Relaxed structures from a DFT study of Cr on Ga's site at the As core of the 90° Shockley partial in GaAs (F-43m)

They can include metastable forms and reference structures, such as a clean host or a free molecule. Learned potentials proposed many of the starting structures, and made any amorphous part.

The defect in the dipole's cell (As288CrGa287, charge +1, net moment 4 μB), relaxed in r2SCAN:
576
Lattice="19.6274 -19.6999 0.0151 21.968 19.6999 -0.0305 0 0 16.0337" pbc="T T T"
Ga 22.713 -15.986 0.01
As 22.616 -13.532 0.006
Ga 17.977 -12.723 0.009
As 10.978 -10.257 0.021
As 17.96 -10.259 0.007
Ga 20.28 -9.436 0.005
As 20.325 -6.976 0.005
As 27.217 -6.972 0
Ga 29.523 -6.167 0.017
Ga 8.601 -6.125 0.016
Ga 15.702 -6.148 0.001
Ga 22.645 -6.149 0.001
As 36.253 -3.833 0.008
As 8.511 -3.661 0.018
As 15.828 -3.689 -0.002
As 22.775 -3.689 -0.002
As 29.612 -3.709 0.011
Ga 3.815 -2.869 0.012
Ga 18.19 -2.874 0.002
As 18.526 -0.428 0
Ga 1.111 0.421 0.011
As 35.39 2.775 -0.017
As 21.138 2.869 -0.005
As 14.348 3 -0.005
Ga 23.471 3.708 -0.009
Ga 16.64 3.751 -0.003
As 30.578 6.144 0.04
As 16.707 6.184 0.006
As 23.581 6.163 -0.004
Ga 32.925 6.95 -0.002
Ga 19.005 6.987 -0.003
Ga 25.912 6.977 -0.001
As 12.131 9.416 -0.012
As 19.027 9.43 0.003
As 25.947 9.44 -0.003
Ga 14.43 10.21 0.025
Ga 21.324 10.261 -0.006
Ga 28.272 10.265 0.009
As 21.286 12.716 -0.009
As 28.249 12.732 -0.007
Ga 16.701 13.439 0
Ga 23.588 13.542 -0.013
As 23.48 15.999 -0.022
Ga 18.86 16.79 -0.017
As 3.465 -0.414 0.062
Ga 7.895 0.427 0.069
Ga 30.554 3.666 0.064
As 14.406 12.645 0.065
Ga 31.925 -2.922 0.229
Ga 13.896 0.617 0.247
As 32.543 -0.546 0.773
Ga 11.623 0.618 1.331
As 34.797 -0.655 1.804
Ga 12.177 -6.065 1.947
As 12.238 -3.576 1.861
As 28.819 -0.465 1.94
Ga 24.337 0.427 1.922
As 10.96 2.936 1.903
Ga 8.697 7.021 1.95
As 16.962 -16.826 2.002
Ga 19.265 -15.987 2.009
As 19.158 -13.535 2.009
As 26.038 -13.497 1.99
Ga 14.454 -12.759 2.013
Ga 21.462 -12.711 2.007
As 14.461 -10.271 2.008
As 21.435 -10.257 2.006
As 28.306 -10.25 1.991
Ga 30.615 -9.496 2.002
Ga 9.815 -9.398 2.029
Ga 16.794 -9.441 2.013
Ga 23.737 -9.427 2.006
As 30.611 -7.072 2.006
As 16.841 -6.97 2.018
As 23.773 -6.976 2.004
As 9.829 -6.903 2.016
Ga 19.178 -6.157 2.01
Ga 26.08 -6.164 1.999
As 5.026 -3.669 2.025
As 19.309 -3.695 2.015
As 26.18 -3.709 1.994
Ga 35.133 -3.069 2.031
Ga 21.65 -2.86 1.998
Ga 28.488 -2.918 2.001
Ga 14.675 -2.825 1.982
As 21.975 -0.412 1.979
Ga 17.485 0.424 2.021
Ga 39.277 0.424 1.966
As 4.23 2.878 1.999
As 17.71 2.874 2.003
As 24.627 2.875 1.986
Ga 34.122 3.543 1.998
Ga 20.02 3.7 2
Ga 26.999 3.672 1.996
Ga 6.481 3.767 1.963
Ga 13.208 3.824 1.976
As 27.081 6.144 2
As 34.09 6.056 1.99
As 13.265 6.24 2.005
As 20.127 6.152 2.002
Ga 15.573 6.985 2.01
Ga 22.436 6.986 2
Ga 29.425 6.963 2.047
As 15.58 9.418 2.025
As 22.474 9.444 2
As 29.455 9.447 2.019
Ga 17.877 10.227 2.012
Ga 24.788 10.27 2
As 17.843 12.669 2.015
As 24.764 12.733 1.995
Ga 20.124 13.518 1.998
Ga 27.08 13.567 2
As 20.017 15.972 1.988
Ga 22.293 16.813 1.982
As 21.976 19.271 1.98
Ga 32.899 -6.294 2.113
Ga 7.347 -2.806 2.061
As 15.18 -0.405 2.064
Ga 4.636 0.434 2.058
As 31.677 2.777 2.114
As 32.868 -3.869 2.239
As 7.026 -0.349 2.199
Ga 31.082 0.371 2.468
As 11.758 -0.368 3.667
Ga 11.174 -2.767 3.918
As 38.107 -0.436 3.927
Ga 27.658 0.406 3.889
Ga 35.725 0.402 3.892
Ga 9.851 3.815 3.934
As 9.84 6.241 3.948
As 20.426 -16.822 4.014
Ga 22.714 -15.985 4.016
As 15.667 -13.549 4.013
As 22.608 -13.538 4.013
Ga 17.987 -12.721 4.013
Ga 24.899 -12.713 4.008
As 10.979 -10.269 4.025
As 17.967 -10.261 4.013
As 24.862 -10.269 4.008
Ga 27.158 -9.469 3.999
Ga 13.301 -9.399 4.004
Ga 20.285 -9.441 4.011
As 20.328 -6.983 4.01
As 27.162 -7.038 4.005
As 13.325 -6.906 3.985
Ga 29.473 -6.323 4.009
Ga 22.643 -6.152 4.006
Ga 15.681 -6.119 4.019
Ga 8.674 -6.017 4.027
As 29.466 -3.91 3.997
As 36.26 -3.793 4.049
As 22.765 -3.697 4.001
As 15.778 -3.649 4.029
As 8.697 -3.504 4.029
Ga 3.791 -2.88 4.018
Ga 18.162 -2.856 4.015
Ga 25.084 -2.872 3.994
As 3.454 -0.423 4.018
As 25.351 -0.419 3.967
Ga 1.127 0.427 3.996
Ga 20.866 0.421 4.01
As 28.144 2.833 4.019
As 35.408 2.845 3.989
As 14.285 2.882 3.964
As 21.147 2.869 4.001
As 7.567 2.996 3.989
Ga 16.584 3.692 4.003
Ga 23.481 3.704 3.993
Ga 37.74 3.691 3.975
As 16.68 6.142 4.013
As 23.591 6.165 3.999
Ga 32.936 6.933 4.003
Ga 12.134 7.025 4.006
Ga 18.985 6.957 4.007
Ga 25.922 6.989 3.999
As 12.127 9.448 4.01
As 19.017 9.405 4.01
As 25.968 9.461 4
Ga 14.441 10.195 4.038
Ga 21.313 10.248 4.005
Ga 28.296 10.307 4.012
As 21.279 12.703 4.001
As 28.305 12.791 4
Ga 16.701 13.463 4.027
Ga 23.578 13.531 3.996
As 23.464 15.987 3.988
Ga 18.866 16.811 3.987
As 18.507 -0.41 4.062
Ga 14.06 0.418 4.058
Ga 30.57 3.612 4.117
As 30.588 6.103 4.069
As 14.428 12.621 4.077
Ga 31.68 -3.039 4.24
Ga 8.051 0.613 4.263
As 31.148 -0.639 4.785
Ga 10.318 0.613 5.347
As 28.841 -0.618 5.764
As 34.794 -0.487 5.933
Ga 39.26 0.418 5.935
As 10.938 2.932 5.915
As 16.952 -16.828 6.017
Ga 19.26 -15.995 6.02
As 19.151 -13.54 6.022
As 26.037 -13.497 6.025
Ga 14.5 -12.711 6.018
Ga 21.457 -12.719 6.02
As 21.427 -10.265 6.019
As 28.307 -10.252 6.004
As 14.481 -10.24 6.007
Ga 30.61 -9.477 6.031
Ga 9.817 -9.405 6.029
Ga 16.811 -9.429 6.015
Ga 23.728 -9.44 6.011
As 16.853 -6.967 6.01
As 23.756 -6.992 6.013
As 30.607 -7.049 6.038
As 9.83 -6.909 6.028
Ga 19.187 -6.154 6.012
Ga 26.062 -6.199 6.011
Ga 12.175 -6.066 6.008
As 26.13 -3.754 6.01
As 5.005 -3.693 6.015
As 19.315 -3.697 6.009
As 12.229 -3.572 6.004
Ga 28.43 -3.023 5.984
Ga 35.088 -2.951 6.02
Ga 21.654 -2.866 6.008
Ga 7.317 -2.827 6.014
As 21.973 -0.418 6.01
Ga 4.482 0.437 6.043
Ga 24.296 0.44 5.987
As 4.223 2.889 6.009
As 17.692 2.865 6.011
As 24.613 2.884 6.003
Ga 13.23 3.729 5.974
Ga 20.013 3.685 6.003
Ga 26.973 3.7 5.994
Ga 34.233 3.678 6.034
Ga 6.489 3.768 6.019
As 20.123 6.141 6.009
As 34.148 6.144 6.009
As 13.253 6.171 5.995
As 27.072 6.163 6.008
Ga 8.701 7.013 5.969
Ga 15.556 6.962 6.019
Ga 22.434 6.975 6.002
Ga 29.417 6.976 6.042
As 15.576 9.4 6.039
As 22.471 9.434 6.006
As 29.453 9.454 6.019
Ga 17.875 10.211 6.015
Ga 24.785 10.258 6.003
As 17.851 12.653 6.016
As 24.756 12.719 5.998
Ga 20.125 13.523 6.004
Ga 27.07 13.549 5.996
As 20.02 15.981 5.994
Ga 22.298 16.823 5.992
As 21.988 19.283 5.969
Ga 32.906 -6.291 6.091
Ga 14.641 -2.796 6.057
As 6.778 -0.408 6.098
Ga 17.334 0.423 6.067
As 31.904 2.821 6.142
As 32.874 -3.86 6.17
As 14.934 -0.344 6.195
Ga 32.561 0.437 6.455
As 10.19 -0.396 7.671
Ga 10.831 -2.793 7.919
As 25.487 -0.417 7.931
Ga 27.877 0.423 7.885
Ga 35.929 0.379 7.899
Ga 9.866 3.783 7.933
As 20.423 -16.823 8.028
Ga 22.712 -15.987 8.029
As 15.67 -13.538 8.029
As 22.615 -13.534 8.025
Ga 17.988 -12.713 8.029
Ga 24.896 -12.672 8.018
As 10.979 -10.26 8.038
As 17.964 -10.252 8.025
As 24.876 -10.231 8.018
Ga 13.31 -9.426 8.016
Ga 20.283 -9.434 8.023
Ga 27.18 -9.43 8.008
As 20.324 -6.975 8.023
As 27.205 -6.985 8.017
As 13.354 -6.948 7.993
Ga 22.642 -6.151 8.02
Ga 29.511 -6.194 8.036
Ga 8.602 -6.125 8.032
Ga 15.703 -6.148 8.019
As 36.24 -3.804 8.005
As 8.512 -3.661 8.034
As 15.829 -3.688 8.016
As 22.765 -3.691 8.017
As 29.568 -3.739 8.027
Ga 3.818 -2.867 8.03
Ga 18.191 -2.875 8.02
Ga 25.087 -2.86 8.01
As 18.526 -0.428 8.019
As 38.233 -0.443 7.969
Ga 1.114 0.423 8.033
Ga 20.855 0.421 8.003
As 35.435 2.816 8.025
As 7.618 2.894 8.002
As 21.137 2.868 8.011
As 28.175 2.863 7.974
As 14.347 2.999 8.012
Ga 23.469 3.707 8.005
Ga 37.744 3.702 8.008
Ga 16.639 3.75 8.014
As 30.592 6.112 8.038
As 9.834 6.213 7.967
As 16.707 6.183 8.023
As 23.579 6.163 8.011
Ga 32.935 6.946 8.018
Ga 12.135 6.987 7.997
Ga 19.006 6.982 8.014
Ga 25.909 6.979 8.012
As 12.132 9.415 8.007
As 19.029 9.425 8.019
As 25.947 9.442 8.011
Ga 14.433 10.204 8.043
Ga 21.325 10.26 8.01
Ga 28.271 10.268 8.02
As 21.289 12.715 8.008
As 28.249 12.734 8.007
Ga 16.695 13.456 8.008
Ga 23.59 13.542 8.004
As 23.484 15.999 7.996
Ga 18.858 16.793 7.998
As 3.466 -0.413 8.082
Ga 7.896 0.428 8.085
Ga 30.584 3.625 8.091
As 14.409 12.64 8.084
Ga 31.883 -3.017 8.23
Ga 13.897 0.616 8.264
As 32.441 -0.627 8.726
Ga 11.623 0.618 9.348
As 34.723 -0.628 9.775
As 12.238 -3.576 9.879
As 28.778 -0.464 9.939
As 10.96 2.935 9.92
As 16.966 -16.825 10.036
Ga 19.269 -15.986 10.035
As 19.158 -13.535 10.031
As 26.038 -13.497 10.008
Ga 14.456 -12.757 10.035
Ga 21.462 -12.711 10.027
As 14.461 -10.271 10.028
As 21.435 -10.257 10.025
As 28.305 -10.251 10.009
Ga 30.615 -9.498 10.021
Ga 9.816 -9.398 10.044
Ga 16.794 -9.441 10.032
Ga 23.737 -9.428 10.025
As 30.609 -7.074 10.027
As 16.841 -6.97 10.037
As 23.771 -6.977 10.023
As 9.83 -6.903 10.032
Ga 19.178 -6.157 10.03
Ga 26.078 -6.166 10.018
Ga 12.177 -6.065 9.965
As 5.028 -3.67 10.042
As 19.309 -3.695 10.035
As 26.175 -3.711 10.014
Ga 35.114 -3.047 10.022
Ga 21.649 -2.861 10.022
Ga 28.482 -2.92 10.03
Ga 14.676 -2.825 10
As 21.973 -0.413 10.003
Ga 17.487 0.424 10.04
Ga 24.333 0.428 9.953
Ga 39.272 0.425 9.993
As 4.23 2.878 10.018
As 17.711 2.874 10.02
As 24.626 2.875 9.997
Ga 34.132 3.546 10.034
Ga 20.021 3.698 10.018
Ga 26.996 3.676 10.003
Ga 6.482 3.767 9.98
Ga 13.208 3.824 9.994
As 27.08 6.147 10.008
As 34.091 6.057 10.016
As 13.264 6.239 10.022
As 20.128 6.15 10.019
Ga 8.697 7.02 9.968
Ga 15.573 6.985 10.029
Ga 22.437 6.985 10.017
Ga 29.424 6.963 10.041
As 15.58 9.418 10.045
As 22.474 9.443 10.017
As 29.455 9.447 10.021
Ga 17.877 10.226 10.021
Ga 24.789 10.27 10.015
As 17.843 12.668 10.017
As 24.765 12.732 10.011
Ga 20.124 13.518 10.012
Ga 27.081 13.567 10.016
As 20.017 15.972 10
Ga 22.293 16.813 9.996
As 21.973 19.271 9.998
Ga 32.899 -6.303 10.132
Ga 7.348 -2.806 10.078
As 15.181 -0.406 10.082
Ga 4.638 0.434 10.076
As 31.678 2.788 10.147
As 7.028 -0.349 10.216
As 32.864 -3.878 10.252
Ga 31.023 0.402 10.423
As 11.757 -0.368 11.685
Ga 11.173 -2.768 11.935
As 38.08 -0.444 11.933
Ga 27.68 0.413 11.924
As 20.43 -16.823 12.036
Ga 22.717 -15.983 12.035
As 15.655 -13.563 12.034
As 22.61 -13.536 12.031
Ga 17.977 -12.729 12.033
Ga 24.9 -12.709 12.026
As 10.978 -10.268 12.042
As 17.963 -10.267 12.031
As 24.866 -10.264 12.026
Ga 27.162 -9.461 12.017
Ga 13.299 -9.399 12.024
Ga 20.282 -9.443 12.029
As 20.329 -6.984 12.028
As 27.17 -7.027 12.022
As 13.324 -6.906 12.003
Ga 29.48 -6.303 12.029
Ga 22.645 -6.151 12.026
Ga 15.68 -6.119 12.038
Ga 8.674 -6.018 12.043
As 29.496 -3.887 12.017
As 36.261 -3.808 12.029
As 22.771 -3.696 12.023
As 15.778 -3.649 12.048
As 8.696 -3.505 12.046
Ga 3.791 -2.881 12.035
Ga 18.161 -2.856 12.034
Ga 25.092 -2.869 12.019
As 3.454 -0.424 12.034
As 25.369 -0.417 11.991
Ga 1.127 0.426 12.013
Ga 20.868 0.421 12.034
Ga 35.665 0.355 11.961
As 28.129 2.848 12.024
As 35.374 2.811 12.033
As 14.286 2.882 11.981
As 21.148 2.87 12.018
As 7.568 2.996 12.006
Ga 16.585 3.692 12.021
Ga 23.483 3.703 12.008
Ga 37.711 3.672 12.003
Ga 9.852 3.815 11.952
As 16.681 6.142 12.031
As 9.84 6.241 11.966
As 23.593 6.165 12.015
Ga 32.926 6.935 12.025
Ga 12.134 7.025 12.023
Ga 18.985 6.959 12.022
Ga 25.925 6.989 12.014
As 12.127 9.448 12.028
As 19.015 9.408 12.023
As 25.968 9.46 12.015
Ga 21.313 10.247 12.02
Ga 28.298 10.303 12.023
As 21.278 12.703 12.016
As 28.305 12.788 12.014
Ga 16.7 13.455 12.025
Ga 23.578 13.53 12.012
As 23.463 15.986 12.004
Ga 18.861 16.808 11.997
As 18.509 -0.41 12.083
Ga 14.06 0.418 12.075
Ga 30.535 3.662 12.141
As 30.571 6.135 12.065
Ga 14.438 10.2 12.058
As 14.423 12.625 12.101
Ga 31.708 -2.986 12.249
Ga 8.051 0.612 12.279
As 31.287 -0.559 12.697
Ga 10.319 0.613 13.366
As 28.956 -0.58 13.757
Ga 39.248 0.407 13.944
As 10.939 2.932 13.932
As 16.944 -16.838 14.034
Ga 19.252 -15.998 14.037
As 19.149 -13.543 14.039
As 26.038 -13.496 14.042
Ga 14.472 -12.734 14.036
Ga 21.455 -12.719 14.037
As 14.471 -10.256 14.024
As 21.43 -10.263 14.036
As 28.307 -10.25 14.021
Ga 30.609 -9.472 14.048
Ga 9.816 -9.402 14.046
Ga 16.802 -9.438 14.032
Ga 23.732 -9.433 14.028
As 16.85 -6.973 14.028
As 23.768 -6.983 14.031
As 9.829 -6.907 14.045
Ga 19.185 -6.157 14.03
Ga 26.076 -6.18 14.029
Ga 12.174 -6.065 14.026
As 5.005 -3.696 14.031
As 19.316 -3.699 14.026
As 26.167 -3.732 14.027
As 12.228 -3.571 14.021
Ga 28.476 -2.977 14.002
Ga 35.135 -3.016 14.034
Ga 21.656 -2.866 14.026
Ga 7.317 -2.829 14.031
As 34.748 -0.621 13.968
As 21.983 -0.418 14.03
Ga 24.313 0.437 14.012
As 4.227 2.889 14.026
As 17.694 2.866 14.028
As 24.61 2.883 14.021
Ga 34.106 3.62 14.049
Ga 13.231 3.729 13.991
Ga 20.015 3.688 14.021
Ga 26.967 3.702 14.011
Ga 6.492 3.768 14.036
As 20.124 6.145 14.026
As 34.117 6.109 14.028
As 13.254 6.171 14.012
As 27.071 6.165 14.026
Ga 8.702 7.015 13.986
Ga 15.555 6.964 14.036
Ga 22.437 6.975 14.02
As 22.472 9.434 14.023
As 29.45 9.461 14.036
Ga 17.874 10.214 14.029
Ga 24.787 10.257 14.02
As 17.846 12.654 14.027
As 24.756 12.718 14.015
Ga 20.122 13.522 14.019
Ga 27.071 13.545 14.013
As 20.014 15.978 14.007
Ga 22.292 16.821 14.006
As 21.982 19.28 13.98
As 30.606 -7.045 14.055
Ga 32.896 -6.265 14.112
Ga 14.64 -2.795 14.074
As 6.778 -0.409 14.115
Ga 4.482 0.437 14.058
Ga 17.332 0.423 14.084
As 31.731 2.811 14.134
Ga 29.413 6.984 14.06
As 15.575 9.402 14.056
As 32.88 -3.837 14.193
As 14.933 -0.343 14.212
Cr 32.584 0.495 14.493
As 10.189 -0.396 15.689
Ga 10.83 -2.794 15.936
As 25.527 -0.414 15.949
Ga 35.906 0.326 15.889
Ga 27.943 0.427 15.893
Ga 9.866 3.783 15.95
As 20.424 -16.824 16.041
As 15.656 -13.555 16.041
Ga 24.898 -12.668 16.034
As 24.88 -10.226 16.034
Ga 13.308 -9.426 16.031
Ga 27.185 -9.419 16.025
As 13.354 -6.948 16.009
Ga 25.1 -2.853 16.021
As 38.233 -0.45 15.981
Ga 20.855 0.422 16.017
As 7.619 2.894 16.019
As 28.164 2.873 16
Ga 37.704 3.679 16.011
As 9.835 6.213 15.984
Ga 12.135 6.988 16.013
